Relaxed crystal structures

ScWO4 (Cmmm), relaxed in r2SCAN+U:
{"group": "Cmmm", "cell": {"a": 6.546, "b": 6.709, "c": 3.197}, "sites": [["Sc", "2a", 0, 0, 0], ["W", "2c", 0.5, 0, 0.5], ["O", "4h", 0.2096, 0, 0.5], ["O", "4i", 0, 0.3135, 0]]}

Li4WO5 (P-1), relaxed in r2SCAN+U:
{"group": "P-1", "cell": {"a": 5.098, "b": 7.707, "c": 5.064, "alpha": 101.85, "beta": 101.28, "gamma": 108.45}, "sites": [["W", "2i", 0.2204, 0.2178, 0.1085], ["Li", "1c", 0, 0.5, 0], ["Li", "1b", 0, 0, 0.5], ["Li", "2i", 0.5969, 0.099, 0.777], ["Li", "2i", 0.3846, 0.3895, 0.695], ["Li", "2i", 0.1923, 0.6968, 0.569], ["O", "2i", 0.1745, 0.9582, 0.8685], ["O", "2i", 0.5682, 0.3358, 0.0505], ["O", "2i", 0.1882, 0.4279, 0.3338], ["O", "2i", 0.3907, 0.155, 0.4263], ["O", "2i", 0.0109, 0.2491, 0.7781]]}

Na4WO5 (P-1), relaxed in r2SCAN+U:
{"group": "P-1", "cell": {"a": 5.658, "b": 8.454, "c": 5.638, "alpha": 101.43, "beta": 102.12, "gamma": 109.49}, "sites": [["W", "2i", 0.2041, 0.2071, 0.1048], ["Na", "1c", 0, 0.5, 0], ["Na", "1b", 0, 0, 0.5], ["Na", "2i", 0.5825, 0.0957, 0.7899], ["Na", "2i", 0.3953, 0.3974, 0.7001], ["Na", "2i", 0.1983, 0.7071, 0.5849], ["O", "2i", 0.1555, 0.9635, 0.8859], ["O", "2i", 0.5261, 0.3158, 0.0563], ["O", "2i", 0.1807, 0.4008, 0.3084], ["O", "2i", 0.3696, 0.1563, 0.3962], ["O", "2i", 0.0208, 0.2415, 0.806]]}

Li3WO4 (P-1), relaxed in r2SCAN+U:
{"group": "P-1", "cell": {"a": 5.269, "b": 5.821, "c": 5.042, "alpha": 91.17, "beta": 111.28, "gamma": 88.71}, "sites": [["W", "2i", 0.0111, 0.1279, 0.2247], ["Li", "2i", -0.0117, 0.6086, 0.2697], ["Li", "2i", 0.5076, 0.3929, 0.2692], ["Li", "2i", 0.525, 0.861, 0.2433], ["O", "2i", 0.2579, 0.13, 1.0095], ["O", "2i", 0.2048, 0.8847, 0.4906], ["O", "2i", 0.2423, 0.3569, 0.4778], ["O", "2i", 0.7622, 0.345, 1.0215]]}

Li4WO5 (Cc), relaxed in r2SCAN+U:
{"group": "Cc", "cell": {"a": 5.105, "b": 14.396, "c": 5.123, "beta": 111.72}, "sites": [["W", "4a", 0.018, 0.3559, 0.268], ["Li", "4a", -0.007, 0.1493, 0.2892], ["Li", "4a", 0.004, 0.556, 0.265], ["Li", "4a", 0.0103, 0.7507, 0.2675], ["Li", "4a", 0.0166, 0.9534, 0.2695], ["O", "4a", 0.2622, 0.2505, 0.5129], ["O", "4a", 0.2545, 0.4423, 0.5039], ["O", "4a", 0.7755, 0.4419, 0.0283], ["O", "4a", 0.2368, 0.3485, 0.0398], ["O", "4a", 0.7927, 0.3477, 0.4841]]}

Li4WO5 (C2/m), relaxed in r2SCAN+U:
{"group": "C2/m", "cell": {"a": 9.61, "b": 14.448, "c": 5.068, "beta": 99.05}, "sites": [["W", "4i", 0.7447, 0, 0.256], ["W", "4g", 0, 0.2054, 0], ["Li", "2a", 0, 0, 0], ["Li", "2d", 0, 0.5, 0.5], ["Li", "4g", 0, 0.4031, 0], ["Li", "4h", 0, 0.3029, 0.5], ["Li", "4h", 0, 0.0991, 0.5], ["Li", "8j", 0.7544, 0.203, 0.2763], ["Li", "8j", 0.7519, 0.399, 0.2502], ["O", "8j", 0.8769, 0.0984, 0.1221], ["O", "8j", 0.6345, 0.0936, 0.3634], ["O", "8j", 0.8854, 0.2908, 0.1263], ["O", "4i", 0.8666, 0, 0.5792], ["O", "4i", 0.6408, 0, 0.903], ["O", "8j", 0.1165, 0.1976, 0.3383]]}

Li4WO5 (Cm), relaxed in r2SCAN+U:
{"group": "Cm", "cell": {"a": 9.609, "b": 14.447, "c": 5.069, "beta": 99.03}, "sites": [["W", "2a", 0.7447, 0, 0.256], ["W", "2a", 0.2552, 0, 0.7441], ["W", "4b", 0.0001, 0.2054, 0.0007], ["Li", "2a", 0.0049, 0, 0.0148], ["Li", "2a", 0.5007, 0, 0.5018], ["Li", "4b", 0.0002, 0.4031, -0.0001], ["Li", "4b", 0.0004, 0.303, 0.5007], ["Li", "4b", 0, 0.0991, 0.502], ["Li", "4b", 0.7546, 0.2029, 0.2767], ["Li", "4b", 0.2456, 0.203, 0.7238], ["Li", "4b", 0.753, 0.3987, 0.2505], ["Li", "4b", 0.249, 0.3994, 0.7503], ["O", "4b", 0.8773, 0.0985, 0.1227], ["O", "4b", 0.1234, 0.0983, 0.8786], ["O", "4b", 0.6345, 0.0936, 0.3633], ["O", "4b", 0.3655, 0.0936, 0.6365], ["O", "4b", 0.8856, 0.2909, 0.1269], ["O", "4b", 0.1147, 0.2907, 0.8742], ["O", "2a", 0.8665, 0, 0.5783], ["O", "2a", 0.1334, 0, 0.4202], ["O", "2a", 0.6411, 0, 0.9026], ["O", "2a", 0.3594, 0, 0.0965], ["O", "4b", 0.1167, 0.1976, 0.3387], ["O", "4b", 0.8838, 0.1975, 0.6624]]}
